Relaxed structures: Ag2CoSnS4

Biaxial strain was applied to Ag2CoSnS4 in the (001) plane. Positive strain is tensile. The atoms and the rest of the lattice relaxed, so that the only stress is the imposed one.

Ag2CoSnS4 (I-4), spin-polarized, relaxed in r2SCAN:
{"group": "I-4", "cell": {"a": 5.766, "c": 10.841}, "sites": [["Ag", "2a", 0, 0, 0], ["Ag", "2c", 0, 0.5, 0.25], ["Co", "2b", 0, 0, 0.5], ["S", "8g", 0.2208, 0.2394, 0.6188], ["Sn", "2d", 0, 0.5, 0.75]]}

Ag2CoSnS4 (I-4), -1% biaxial strain in the (001) plane, spin-polarized, relaxed in r2SCAN:
{"group": "I-4", "cell": {"a": 5.708, "c": 11.004}, "sites": [["Ag", "2a", 0, 0, 0], ["Ag", "2c", 0, 0.5, 0.25], ["Co", "2b", 0, 0, 0.5], ["S", "8g", 0.2215, 0.2391, 0.619], ["Sn", "2d", 0, 0.5, 0.75]]}

Ag2CoSnS4 (I-4), -1% biaxial strain in the (001) plane, spin-polarized, relaxed in PBEsol:
{"group": "I-4", "cell": {"a": 5.565, "c": 11.008}, "sites": [["Ag", "2a", 0, 0, 0], ["Ag", "2c", 0, 0.5, 0.25], ["Co", "2b", 0, 0, 0.5], ["S", "8g", 0.2256, 0.2299, 0.6153], ["Sn", "2d", 0, 0.5, 0.75]]}

Ag2CoSnS4 (I-4), -1% biaxial strain in the (001) plane, spin-polarized, relaxed in HSE06:
{"group": "P-4", "cell": {"a": 5.754, "c": 11.081}, "sites": [["Ag", "1a", 0, 0, 0], ["Ag", "1d", 0.5, 0.5, 0.5], ["Ag", "2g", 0, 0.5, 0.25], ["Co", "1b", 0, 0, 0.5], ["Co", "1c", 0.5, 0.5, 0], ["S", "4h", 0.221, 0.2445, 0.6214], ["S", "4h", 0.2555, 0.721, 0.8786], ["Sn", "2g", 0, 0.5, 0.75]]}

Ag2CoSnS4 (I-4), -0.5% biaxial strain in the (001) plane, spin-polarized, relaxed in r2SCAN:
{"group": "I-4", "cell": {"a": 5.737, "c": 10.924}, "sites": [["Ag", "2a", 0, 0, 0], ["Ag", "2c", 0, 0.5, 0.25], ["Co", "2b", 0, 0, 0.5], ["S", "8g", 0.2212, 0.2393, 0.6189], ["Sn", "2d", 0, 0.5, 0.75]]}

Ag2CoSnS4 (I-4), -0.5% biaxial strain in the (001) plane, spin-polarized, relaxed in PBEsol:
{"group": "I-4", "cell": {"a": 5.593, "c": 10.929}, "sites": [["Ag", "2a", 0, 0, 0], ["Ag", "2c", 0, 0.5, 0.25], ["Co", "2b", 0, 0, 0.5], ["S", "8g", 0.2254, 0.2301, 0.6153], ["Sn", "2d", 0, 0.5, 0.75]]}

Ag2CoSnS4 (I-4), +0.5% biaxial strain in the (001) plane, spin-polarized, relaxed in r2SCAN:
{"group": "I-4", "cell": {"a": 5.795, "c": 10.762}, "sites": [["Ag", "2a", 0, 0, 0], ["Ag", "2c", 0, 0.5, 0.25], ["Co", "2b", 0, 0, 0.5], ["S", "8g", 0.2205, 0.2397, 0.6188], ["Sn", "2d", 0, 0.5, 0.75]]}

Ag2CoSnS4 (I-4), +0.5% biaxial strain in the (001) plane, spin-polarized, relaxed in PBEsol:
{"group": "I-4", "cell": {"a": 5.649, "c": 10.77}, "sites": [["Ag", "2a", 0, 0, 0], ["Ag", "2c", 0, 0.5, 0.25], ["Co", "2b", 0, 0, 0.5], ["S", "8g", 0.225, 0.2305, 0.6152], ["Sn", "2d", 0, 0.5, 0.75]]}

Ag2CoSnS4 (I-4), +0.5% biaxial strain in the (001) plane, spin-polarized, relaxed in HSE06:
{"group": "I-4", "cell": {"a": 5.842, "c": 10.85}, "sites": [["Ag", "2a", 0, 0, 0], ["Ag", "2c", 0, 0.5, 0.25], ["Co", "2b", 0, 0, 0.5], ["S", "8g", 0.2199, 0.2452, 0.6211], ["Sn", "2d", 0, 0.5, 0.75]]}

Ag2CoSnS4 (I-4), +1% biaxial strain in the (001) plane, spin-polarized, relaxed in r2SCAN:
{"group": "I-4", "cell": {"a": 5.824, "c": 10.68}, "sites": [["Ag", "2a", 0, 0, 0], ["Ag", "2c", 0, 0.5, 0.25], ["Co", "2b", 0, 0, 0.5], ["S", "8g", 0.2202, 0.2399, 0.6187], ["Sn", "2d", 0, 0.5, 0.75]]}

Ag2CoSnS4 (I-4), +1% biaxial strain in the (001) plane, spin-polarized, relaxed in PBEsol:
{"group": "I-4", "cell": {"a": 5.678, "c": 10.69}, "sites": [["Ag", "2a", 0, 0, 0], ["Ag", "2c", 0, 0.5, 0.25], ["Co", "2b", 0, 0, 0.5], ["S", "8g", 0.2248, 0.2307, 0.6151], ["Sn", "2d", 0, 0.5, 0.75]]}

Ag2CoSnS4 (I-4), +1% biaxial strain in the (001) plane, spin-polarized, relaxed in HSE06:
{"group": "I-4", "cell": {"a": 5.871, "c": 10.771}, "sites": [["Ag", "2a", 0, 0, 0], ["Ag", "2c", 0, 0.5, 0.25], ["Co", "2b", 0, 0, 0.5], ["S", "8g", 0.2195, 0.2454, 0.621], ["Sn", "2d", 0, 0.5, 0.75]]}

Ag2CoSnS4 (I-4), +1% biaxial strain in the (001) plane, other dimensions held, spin-polarized, relaxed in r2SCAN:
{"group": "I-4", "cell": {"a": 5.824, "c": 10.842}, "sites": [["Ag", "2a", 0, 0, 0], ["Ag", "2c", 0, 0.5, 0.25], ["Co", "2b", 0, 0, 0.5], ["S", "8g", 0.2196, 0.2402, 0.619], ["Sn", "2d", 0, 0.5, 0.75]]}

Ag2CoSnS4 (I-4), +1% biaxial strain in the (001) plane, other dimensions held, spin-polarized, relaxed in PBEsol:
{"group": "I-4", "cell": {"a": 5.678, "c": 10.849}, "sites": [["Ag", "2a", 0, 0, 0], ["Ag", "2c", 0, 0.5, 0.25], ["Co", "2b", 0, 0, 0.5], ["S", "8g", 0.2242, 0.2308, 0.6153], ["Sn", "2d", 0, 0.5, 0.75]]}
